Relaxed crystal structures

YCrB4 (Pbam), relaxed in revTPSS:
{"group": "Pbam", "cell": {"a": 5.914, "b": 11.429, "c": 3.414}, "sites": [["Y", "4g", 0.1247, 0.1508, 0], ["Cr", "4g", 0.1242, 0.4189, 0], ["B", "4h", 0.0249, 0.6914, 0.5], ["B", "4h", 0.1132, 0.5467, 0.5], ["B", "4h", 0.1373, 0.9675, 0.5], ["B", "4h", 0.2187, 0.8157, 0.5]]}
